Relaxed structures from a DFT study of O2 adsorbed on fluorinated wurtzite ZnO(10-10), with 11.9 F per nm²

They can include metastable forms and reference structures, such as a clean host or a free molecule. Learned potentials proposed many of the starting structures, and made any amorphous part.

A slab (F32O50Zn64, net moment 2 μB), relaxed in r2SCAN+rVV10 with the first 72 atoms held:
146
Lattice="12.9027 0 0 0 10.3924 0 0 0 30" pbc="T T F"
F 0.228 5.084 5
F 6.679 5.086 5.002
F 0.231 10.291 5
F 6.679 10.28 5.001
F 3.348 4.795 5.56
F 9.8 4.792 5.567
F 3.35 9.99 5.565
F 9.803 9.985 5.575
Zn 5.143 0.086 6.165
Zn 11.598 0.092 6.163
Zn 5.142 5.278 6.165
Zn 11.596 5.282 6.166
Zn 1.609 5.006 6.352
Zn 8.059 5.004 6.354
Zn 1.609 10.204 6.354
Zn 8.057 10.197 6.355
O 4.894 1.881 6.752
O 11.345 1.885 6.753
O 4.891 7.072 6.755
O 11.343 7.074 6.755
F 1.657 1.815 6.924
F 8.106 1.809 6.923
F 1.655 7.01 6.924
F 8.105 7.008 6.924
Zn 6.365 2.623 7.646
Zn 12.816 2.628 7.646
O 0.067 4.546 7.565
O 6.515 4.541 7.564
Zn 6.362 7.818 7.645
Zn 12.815 7.821 7.645
O 0.065 9.74 7.562
O 6.511 9.736 7.564
Zn 3.394 2.386 7.68
Zn 9.843 2.387 7.68
Zn 3.392 7.582 7.68
Zn 9.842 7.583 7.68
F 2.96 4.326 7.984
F 9.396 4.321 7.989
F 2.952 9.521 7.987
F 9.393 9.515 7.994
Zn 0.012 5.168 9.414
Zn 6.463 5.165 9.413
Zn 0.011 10.362 9.412
Zn 6.462 10.361 9.413
O 0.015 1.943 9.505
O 6.466 1.941 9.506
O 0.015 7.141 9.506
O 6.466 7.138 9.506
O 3.229 1.921 9.574
O 9.68 1.92 9.573
O 3.228 7.118 9.574
O 9.68 7.115 9.574
Zn 3.212 5.186 9.766
Zn 9.664 5.185 9.766
Zn 3.213 10.382 9.767
Zn 9.664 10.382 9.767
Zn 1.595 2.583 10.441
Zn 4.875 2.57 10.447
Zn 8.046 2.583 10.441
Zn 11.327 2.569 10.447
Zn 1.595 7.781 10.441
Zn 4.876 7.765 10.447
Zn 8.047 7.78 10.441
Zn 11.326 7.766 10.447
O 1.552 4.545 10.519
O 4.884 4.542 10.481
O 8.002 4.544 10.52
O 11.336 4.541 10.481
O 1.551 9.742 10.519
O 4.884 9.737 10.481
O 8.002 9.741 10.52
O 11.336 9.738 10.481
O 1.55 1.963 12.31
O 4.893 1.954 12.343
O 8.001 1.961 12.309
O 11.345 1.954 12.345
Zn 4.901 5.175 12.346
Zn 11.357 5.176 12.346
O 1.551 7.158 12.309
O 4.893 7.151 12.344
O 8.002 7.158 12.31
O 11.345 7.152 12.344
Zn 4.905 10.372 12.347
Zn 11.355 10.371 12.348
Zn 1.57 0 12.375
Zn 1.57 5.195 12.375
Zn 8.018 5.194 12.375
Zn 8.021 10.39 12.377
Zn 9.667 2.601 13.05
Zn 3.216 7.798 13.05
Zn 3.217 2.6 13.052
Zn 9.667 7.796 13.052
O 3.233 4.538 13.211
O 9.687 4.539 13.201
O 3.235 9.736 13.211
O 9.687 9.733 13.212
O 6.457 4.548 13.331
O 0.01 4.552 13.336
O 0.01 9.747 13.335
O 6.461 9.746 13.336
Zn 0.016 2.582 13.425
Zn 6.468 2.578 13.425
Zn 0.017 7.776 13.423
Zn 6.468 7.776 13.423
F 2.964 1.743 14.833
F 9.406 1.744 14.83
F 2.958 6.942 14.831
F 9.413 6.938 14.836
Zn 3.393 4.996 15.106
Zn 9.846 4.992 15.096
Zn 3.399 10.189 15.106
Zn 9.848 10.193 15.107
Zn 6.361 0.037 15.193
Zn 12.818 0.044 15.188
Zn 6.355 5.239 15.184
Zn 12.811 5.24 15.191
O 0.073 1.961 15.273
O 6.516 1.954 15.274
O 0.068 7.156 15.272
O 6.523 7.154 15.271
F 8.107 4.405 15.833
F 1.661 4.43 15.886
F 1.665 9.619 15.882
F 8.116 9.619 15.883
O 11.327 4.484 16.05
O 4.876 4.497 16.064
O 4.879 9.682 16.066
O 11.334 9.7 16.065
Zn 1.615 2.431 16.474
Zn 8.066 2.428 16.473
Zn 1.616 7.622 16.472
Zn 8.067 7.62 16.475
Zn 5.144 2.707 16.659
Zn 11.596 2.702 16.663
Zn 5.145 7.894 16.662
Zn 11.601 7.912 16.66
F 3.351 2.219 17.262
F 9.805 2.202 17.259
F 3.353 7.402 17.261
F 9.808 7.432 17.263
F 0.232 2.542 17.826
F 6.686 2.548 17.823
F 0.235 7.728 17.825
F 6.685 7.718 17.826
O 8.991 4.868 18.587
O 10.146 4.81 18.924

A slab (F32O50Zn64, net moment 2 μB), relaxed in r2SCAN+rVV10 with the first 72 atoms held:
146
Lattice="12.9027 0 0 0 10.3924 0 0 0 30" pbc="T T F"
F 0.228 5.084 5
F 6.679 5.086 5.002
F 0.231 10.291 5
F 6.679 10.28 5.001
F 3.348 4.795 5.56
F 9.8 4.792 5.567
F 3.35 9.99 5.565
F 9.803 9.985 5.575
Zn 5.143 0.086 6.165
Zn 11.598 0.092 6.163
Zn 5.142 5.278 6.165
Zn 11.596 5.282 6.166
Zn 1.609 5.006 6.352
Zn 8.059 5.004 6.354
Zn 1.609 10.204 6.354
Zn 8.057 10.197 6.355
O 4.894 1.881 6.752
O 11.345 1.885 6.753
O 4.891 7.072 6.755
O 11.343 7.074 6.755
F 1.657 1.815 6.924
F 8.106 1.809 6.923
F 1.655 7.01 6.924
F 8.105 7.008 6.924
Zn 6.365 2.623 7.646
Zn 12.816 2.628 7.646
O 0.067 4.546 7.565
O 6.515 4.541 7.564
Zn 6.362 7.818 7.645
Zn 12.815 7.821 7.645
O 0.065 9.74 7.562
O 6.511 9.736 7.564
Zn 3.394 2.386 7.68
Zn 9.843 2.387 7.68
Zn 3.392 7.582 7.68
Zn 9.842 7.583 7.68
F 2.96 4.326 7.984
F 9.396 4.321 7.989
F 2.952 9.521 7.987
F 9.393 9.515 7.994
Zn 0.012 5.168 9.414
Zn 6.463 5.165 9.413
Zn 0.011 10.362 9.412
Zn 6.462 10.361 9.413
O 0.015 1.943 9.505
O 6.466 1.941 9.506
O 0.015 7.141 9.506
O 6.466 7.138 9.506
O 3.229 1.921 9.574
O 9.68 1.92 9.573
O 3.228 7.118 9.574
O 9.68 7.115 9.574
Zn 3.212 5.186 9.766
Zn 9.664 5.185 9.766
Zn 3.213 10.382 9.767
Zn 9.664 10.382 9.767
Zn 1.595 2.583 10.441
Zn 4.875 2.57 10.447
Zn 8.046 2.583 10.441
Zn 11.327 2.569 10.447
Zn 1.595 7.781 10.441
Zn 4.876 7.765 10.447
Zn 8.047 7.78 10.441
Zn 11.326 7.766 10.447
O 1.552 4.545 10.519
O 4.884 4.542 10.481
O 8.002 4.544 10.52
O 11.336 4.541 10.481
O 1.551 9.742 10.519
O 4.884 9.737 10.481
O 8.002 9.741 10.52
O 11.336 9.738 10.481
O 1.549 1.961 12.31
O 4.893 1.955 12.343
O 8.001 1.961 12.309
O 11.345 1.954 12.344
Zn 4.904 5.175 12.347
Zn 11.356 5.174 12.347
O 1.549 7.159 12.31
O 4.893 7.15 12.344
O 8.001 7.159 12.309
O 11.345 7.15 12.345
Zn 4.905 10.372 12.346
Zn 11.357 10.371 12.348
Zn 1.571 5.196 12.374
Zn 8.016 5.196 12.373
Zn 1.568 10.39 12.377
Zn 8.021 10.39 12.376
Zn 3.215 2.601 13.049
Zn 9.668 2.601 13.049
Zn 3.216 7.799 13.05
Zn 9.668 7.798 13.049
O 3.235 4.539 13.211
O 9.682 4.539 13.2
O 3.236 9.736 13.209
O 9.687 9.735 13.21
O 0.012 4.549 13.331
O 6.459 4.55 13.337
O 0.009 9.744 13.338
O 6.461 9.746 13.336
Zn 0.015 2.579 13.429
Zn 6.467 2.579 13.423
Zn 0.015 7.774 13.429
Zn 6.467 7.776 13.424
F 2.967 1.748 14.832
F 9.406 1.743 14.828
F 2.958 6.941 14.83
F 9.406 6.941 14.831
Zn 3.395 4.996 15.106
Zn 9.836 4.995 15.094
Zn 3.402 10.195 15.103
Zn 9.848 10.193 15.106
Zn 6.363 0.039 15.191
Zn 12.812 0.036 15.194
Zn 6.358 5.236 15.193
Zn 12.814 5.236 15.186
O 0.071 1.952 15.277
O 6.517 1.957 15.271
O 0.07 7.151 15.28
O 6.521 7.152 15.272
F 1.663 4.426 15.883
F 8.112 4.424 15.886
F 1.669 9.624 15.875
F 8.116 9.618 15.882
O 11.326 4.469 16.023
O 4.876 4.492 16.066
O 4.881 9.69 16.066
O 11.328 9.685 16.065
Zn 1.611 2.429 16.474
Zn 8.061 2.425 16.473
Zn 1.622 7.63 16.47
Zn 8.069 7.621 16.471
Zn 5.138 2.701 16.659
Zn 11.586 2.699 16.668
Zn 5.148 7.9 16.661
Zn 11.599 7.9 16.673
F 3.346 2.212 17.263
F 9.797 2.193 17.259
F 3.358 7.403 17.259
F 9.807 7.394 17.262
F 6.679 2.533 17.823
F 0.23 2.558 17.827
F 6.69 7.73 17.823
F 0.252 7.789 17.824
O 11.695 5.481 18.913
O 10.944 4.542 18.998

A slab (F32O50Zn64, net moment 2 μB), relaxed in r2SCAN+rVV10 with the first 72 atoms held:
146
Lattice="12.9027 0 0 0 10.3924 0 0 0 30" pbc="T T F"
F 0.228 5.084 5
F 6.679 5.086 5.002
F 0.231 10.291 5
F 6.679 10.28 5.001
F 3.348 4.795 5.56
F 9.8 4.792 5.567
F 3.35 9.99 5.565
F 9.803 9.985 5.575
Zn 5.143 0.086 6.165
Zn 11.598 0.092 6.163
Zn 5.142 5.278 6.165
Zn 11.596 5.282 6.166
Zn 1.609 5.006 6.352
Zn 8.059 5.004 6.354
Zn 1.609 10.204 6.354
Zn 8.057 10.197 6.355
O 4.894 1.881 6.752
O 11.345 1.885 6.753
O 4.891 7.072 6.755
O 11.343 7.074 6.755
F 1.657 1.815 6.924
F 8.106 1.809 6.923
F 1.655 7.01 6.924
F 8.105 7.008 6.924
Zn 6.365 2.623 7.646
Zn 12.816 2.628 7.646
O 0.067 4.546 7.565
O 6.515 4.541 7.564
Zn 6.362 7.818 7.645
Zn 12.815 7.821 7.645
O 0.065 9.74 7.562
O 6.511 9.736 7.564
Zn 3.394 2.386 7.68
Zn 9.843 2.387 7.68
Zn 3.392 7.582 7.68
Zn 9.842 7.583 7.68
F 2.96 4.326 7.984
F 9.396 4.321 7.989
F 2.952 9.521 7.987
F 9.393 9.515 7.994
Zn 0.012 5.168 9.414
Zn 6.463 5.165 9.413
Zn 0.011 10.362 9.412
Zn 6.462 10.361 9.413
O 0.015 1.943 9.505
O 6.466 1.941 9.506
O 0.015 7.141 9.506
O 6.466 7.138 9.506
O 3.229 1.921 9.574
O 9.68 1.92 9.573
O 3.228 7.118 9.574
O 9.68 7.115 9.574
Zn 3.212 5.186 9.766
Zn 9.664 5.185 9.766
Zn 3.213 10.382 9.767
Zn 9.664 10.382 9.767
Zn 1.595 2.583 10.441
Zn 4.875 2.57 10.447
Zn 8.046 2.583 10.441
Zn 11.327 2.569 10.447
Zn 1.595 7.781 10.441
Zn 4.876 7.765 10.447
Zn 8.047 7.78 10.441
Zn 11.326 7.766 10.447
O 1.552 4.545 10.519
O 4.884 4.542 10.481
O 8.002 4.544 10.52
O 11.336 4.541 10.481
O 1.551 9.742 10.519
O 4.884 9.737 10.481
O 8.002 9.741 10.52
O 11.336 9.738 10.481
O 1.548 1.96 12.311
O 4.894 1.956 12.344
O 8.003 1.962 12.31
O 11.346 1.957 12.346
Zn 4.902 5.175 12.347
Zn 11.356 5.173 12.348
O 11.343 7.149 12.342
O 1.55 7.157 12.309
O 4.892 7.15 12.344
O 8.001 7.16 12.309
Zn 4.91 10.373 12.344
Zn 11.353 10.375 12.346
Zn 8.022 -0.001 12.377
Zn 1.568 5.193 12.377
Zn 8.017 5.197 12.373
Zn 1.569 10.389 12.377
Zn 9.668 7.8 13.047
Zn 3.215 2.596 13.053
Zn 9.668 2.603 13.052
Zn 3.215 7.798 13.051
O 3.235 4.535 13.208
O 9.683 4.541 13.206
O 3.241 9.736 13.2
O 9.687 9.737 13.213
O 0.009 4.543 13.335
O 6.459 4.553 13.337
O 0.004 9.748 13.332
O 6.463 9.747 13.338
Zn 0.018 2.573 13.435
Zn 6.468 2.583 13.423
Zn 0.015 7.777 13.422
Zn 6.466 7.776 13.423
F 2.958 1.744 14.837
F 9.418 1.745 14.834
F 2.962 6.933 14.829
F 9.403 6.951 14.83
Zn 3.396 4.987 15.103
Zn 9.835 5.006 15.098
Zn 3.41 10.195 15.093
Zn 9.855 10.191 15.109
Zn 6.367 0.042 15.192
Zn 12.816 0.035 15.191
Zn 6.357 5.241 15.192
Zn 12.81 5.231 15.188
O 0.067 1.952 15.29
O 6.521 1.96 15.271
O 0.061 7.147 15.267
O 6.516 7.158 15.273
F 1.67 9.572 15.793
F 1.662 4.425 15.875
F 8.11 4.428 15.883
F 8.119 9.625 15.884
O 4.878 4.492 16.066
O 11.317 4.504 16.054
O 4.882 9.699 16.069
O 11.335 9.688 16.073
Zn 1.605 2.431 16.499
Zn 8.063 2.43 16.473
Zn 1.613 7.613 16.462
Zn 8.062 7.628 16.474
Zn 5.141 2.703 16.66
Zn 11.579 2.718 16.654
Zn 5.139 7.906 16.66
Zn 11.592 7.891 16.653
F 3.349 2.224 17.268
F 9.797 2.214 17.265
F 3.349 7.415 17.26
F 9.8 7.409 17.259
F 6.68 2.531 17.824
F 0.215 2.652 17.828
F 0.232 7.719 17.818
F 6.68 7.738 17.824
O 1.385 0.085 18.423
O 0.505 0.044 19.246

A slab (F32O50Zn64, net moment 2 μB), relaxed in r2SCAN+rVV10 with the first 72 atoms held:
146
Lattice="12.9027 0 0 0 10.3924 0 0 0 30" pbc="T T F"
F 0.228 5.084 5
F 6.679 5.086 5.002
F 0.231 10.291 5
F 6.679 10.28 5.001
F 3.348 4.795 5.56
F 9.8 4.792 5.567
F 3.35 9.99 5.565
F 9.803 9.985 5.575
Zn 5.143 0.086 6.165
Zn 11.598 0.092 6.163
Zn 5.142 5.278 6.165
Zn 11.596 5.282 6.166
Zn 1.609 5.006 6.352
Zn 8.059 5.004 6.354
Zn 1.609 10.204 6.354
Zn 8.057 10.197 6.355
O 4.894 1.881 6.752
O 11.345 1.885 6.753
O 4.891 7.072 6.755
O 11.343 7.074 6.755
F 1.657 1.815 6.924
F 8.106 1.809 6.923
F 1.655 7.01 6.924
F 8.105 7.008 6.924
Zn 6.365 2.623 7.646
Zn 12.816 2.628 7.646
O 0.067 4.546 7.565
O 6.515 4.541 7.564
Zn 6.362 7.818 7.645
Zn 12.815 7.821 7.645
O 0.065 9.74 7.562
O 6.511 9.736 7.564
Zn 3.394 2.386 7.68
Zn 9.843 2.387 7.68
Zn 3.392 7.582 7.68
Zn 9.842 7.583 7.68
F 2.96 4.326 7.984
F 9.396 4.321 7.989
F 2.952 9.521 7.987
F 9.393 9.515 7.994
Zn 0.012 5.168 9.414
Zn 6.463 5.165 9.413
Zn 0.011 10.362 9.412
Zn 6.462 10.361 9.413
O 0.015 1.943 9.505
O 6.466 1.941 9.506
O 0.015 7.141 9.506
O 6.466 7.138 9.506
O 3.229 1.921 9.574
O 9.68 1.92 9.573
O 3.228 7.118 9.574
O 9.68 7.115 9.574
Zn 3.212 5.186 9.766
Zn 9.664 5.185 9.766
Zn 3.213 10.382 9.767
Zn 9.664 10.382 9.767
Zn 1.595 2.583 10.441
Zn 4.875 2.57 10.447
Zn 8.046 2.583 10.441
Zn 11.327 2.569 10.447
Zn 1.595 7.781 10.441
Zn 4.876 7.765 10.447
Zn 8.047 7.78 10.441
Zn 11.326 7.766 10.447
O 1.552 4.545 10.519
O 4.884 4.542 10.481
O 8.002 4.544 10.52
O 11.336 4.541 10.481
O 1.551 9.742 10.519
O 4.884 9.737 10.481
O 8.002 9.741 10.52
O 11.336 9.738 10.481
O 1.551 1.963 12.31
O 4.894 1.957 12.346
O 8 1.96 12.311
O 11.345 1.956 12.344
Zn 4.905 5.173 12.348
Zn 11.354 5.175 12.347
O 4.892 7.149 12.343
O 1.549 7.16 12.309
O 8.001 7.157 12.31
O 11.344 7.15 12.343
Zn 4.902 10.375 12.345
Zn 11.361 10.373 12.345
Zn 1.571 -0.001 12.376
Zn 1.566 5.197 12.373
Zn 8.019 5.193 12.377
Zn 8.02 10.388 12.377
Zn 3.216 7.8 13.046
Zn 3.217 2.603 13.052
Zn 9.666 2.597 13.053
Zn 9.666 7.798 13.052
O 3.232 4.541 13.206
O 9.686 4.535 13.208
O 3.236 9.737 13.213
O 9.693 9.736 13.2
O 6.46 4.543 13.335
O 0.008 4.553 13.337
O 0.012 9.747 13.337
O 6.455 9.748 13.332
Zn 0.017 2.583 13.423
Zn 6.47 2.573 13.434
Zn 0.015 7.776 13.423
Zn 6.466 7.777 13.422
F 2.967 1.746 14.834
F 9.409 1.745 14.836
F 9.414 6.933 14.83
F 2.952 6.951 14.829
Zn 3.385 5.006 15.098
Zn 9.847 4.986 15.103
Zn 3.404 10.191 15.109
Zn 9.861 10.196 15.093
Zn 6.364 0.035 15.191
Zn 12.818 0.042 15.192
Zn 6.359 5.231 15.189
Zn 12.808 5.241 15.191
O 0.07 1.96 15.271
O 6.519 1.953 15.29
O 6.512 7.147 15.267
O 0.065 7.158 15.273
F 8.121 9.572 15.792
F 1.658 4.428 15.883
F 8.113 4.425 15.876
F 1.668 9.625 15.884
O 4.865 4.503 16.055
O 11.33 4.492 16.065
O 4.883 9.689 16.073
O 11.334 9.699 16.069
Zn 1.611 2.431 16.472
Zn 8.056 2.431 16.498
Zn 1.61 7.628 16.473
Zn 8.065 7.614 16.462
Zn 5.128 2.717 16.654
Zn 11.593 2.703 16.66
Zn 5.141 7.891 16.653
Zn 11.591 7.907 16.66
F 3.346 2.214 17.265
F 9.8 2.224 17.267
F 3.349 7.409 17.259
F 9.8 7.417 17.261
F 0.229 2.532 17.824
F 6.666 2.649 17.828
F 0.229 7.738 17.824
F 6.684 7.721 17.818
O 7.851 0.085 18.425
O 6.974 0.042 19.25

A slab (F32O50Zn64, net moment 2 μB), relaxed in r2SCAN+rVV10 with the first 72 atoms held:
146
Lattice="12.9027 0 0 0 10.3924 0 0 0 30" pbc="T T F"
F 0.23 5.08 5
F 6.68 5.09 5
F 0.23 10.29 5
F 6.68 10.28 5
F 3.35 4.8 5.56
F 9.8 4.79 5.57
F 3.35 9.99 5.56
F 9.8 9.98 5.58
Zn 5.14 0.09 6.16
Zn 11.6 0.09 6.16
Zn 5.14 5.28 6.16
Zn 11.6 5.28 6.17
Zn 1.61 5.01 6.35
Zn 8.06 5 6.35
Zn 1.61 10.2 6.35
Zn 8.06 10.2 6.36
O 4.89 1.88 6.75
O 11.34 1.88 6.75
O 4.89 7.07 6.76
O 11.34 7.07 6.76
F 1.66 1.82 6.92
F 8.11 1.81 6.92
F 1.66 7.01 6.92
F 8.1 7.01 6.92
Zn 6.36 2.62 7.65
Zn 12.82 2.63 7.65
O 6.52 4.54 7.56
O 0.07 4.55 7.56
Zn 6.36 7.82 7.64
Zn 12.82 7.82 7.64
O 0.06 9.74 7.56
O 6.51 9.74 7.56
Zn 3.39 2.39 7.68
Zn 9.84 2.39 7.68
Zn 3.39 7.58 7.68
Zn 9.84 7.58 7.68
F 2.96 4.33 7.98
F 9.4 4.32 7.99
F 2.95 9.52 7.99
F 9.39 9.52 7.99
Zn 0.01 5.17 9.41
Zn 6.46 5.16 9.41
Zn 0.01 10.36 9.41
Zn 6.46 10.36 9.41
O 0.02 1.94 9.51
O 6.47 1.94 9.51
O 0.02 7.14 9.51
O 6.47 7.14 9.51
O 3.23 1.92 9.57
O 9.68 1.92 9.57
O 3.23 7.12 9.57
O 9.68 7.12 9.57
Zn 3.21 5.19 9.77
Zn 9.66 5.18 9.77
Zn 3.21 10.38 9.77
Zn 9.66 10.38 9.77
Zn 1.6 2.58 10.44
Zn 4.88 2.57 10.45
Zn 8.05 2.58 10.44
Zn 11.33 2.57 10.45
Zn 1.6 7.78 10.44
Zn 4.88 7.76 10.45
Zn 8.05 7.78 10.44
Zn 11.33 7.77 10.45
O 1.55 4.54 10.52
O 4.88 4.54 10.48
O 8 4.54 10.52
O 11.34 4.54 10.48
O 1.55 9.74 10.52
O 4.88 9.74 10.48
O 8 9.74 10.52
O 11.34 9.74 10.48
O 1.551 1.96 12.309
O 4.895 1.953 12.346
O 8.002 1.96 12.311
O 11.345 1.954 12.344
Zn 4.905 5.171 12.348
Zn 11.356 5.175 12.347
O 4.894 7.148 12.347
O 1.552 7.158 12.309
O 8.002 7.158 12.311
O 11.345 7.15 12.344
Zn 4.905 10.369 12.347
Zn 11.358 10.372 12.347
Zn 1.565 5.195 12.372
Zn 8.022 5.195 12.374
Zn 1.57 10.389 12.376
Zn 8.019 10.389 12.377
Zn 3.217 2.599 13.049
Zn 9.668 7.798 13.05
Zn 9.667 2.601 13.05
Zn 3.217 7.797 13.051
O 3.231 4.537 13.2
O 9.687 4.539 13.209
O 3.236 9.734 13.211
O 9.688 9.736 13.208
O 0.009 4.549 13.338
O 6.464 4.547 13.331
O 0.01 9.745 13.337
O 6.46 9.742 13.338
Zn 0.018 2.579 13.424
Zn 6.468 2.577 13.43
Zn 0.018 7.775 13.423
Zn 6.468 7.772 13.429
F 2.954 1.743 14.829
F 9.419 1.747 14.833
F 2.957 6.94 14.832
F 9.411 6.941 14.831
Zn 3.385 4.993 15.094
Zn 9.848 4.995 15.104
Zn 3.397 10.192 15.106
Zn 9.854 10.194 15.102
Zn 6.361 0.035 15.195
Zn 12.815 0.038 15.192
Zn 6.363 5.234 15.187
Zn 12.81 5.235 15.193
O 0.067 1.956 15.272
O 6.523 1.951 15.278
O 6.521 7.149 15.281
O 0.071 7.152 15.272
F 1.661 4.423 15.886
F 8.115 4.425 15.881
F 1.666 9.617 15.883
F 8.121 9.622 15.874
O 4.875 4.467 16.022
O 11.328 4.491 16.065
O 4.877 9.684 16.065
O 11.332 9.688 16.065
Zn 1.611 2.424 16.473
Zn 8.063 2.429 16.474
Zn 1.618 7.62 16.471
Zn 8.074 7.629 16.47
Zn 5.136 2.698 16.669
Zn 11.59 2.701 16.66
Zn 5.148 7.899 16.673
Zn 11.599 7.899 16.661
F 3.346 2.192 17.26
F 9.799 2.212 17.264
F 3.356 7.393 17.263
F 9.81 7.403 17.259
F 0.228 2.534 17.824
F 6.682 2.56 17.827
F 0.238 7.728 17.823
F 6.703 7.788 17.824
O 5.25 5.48 18.914
O 4.497 4.543 19.002
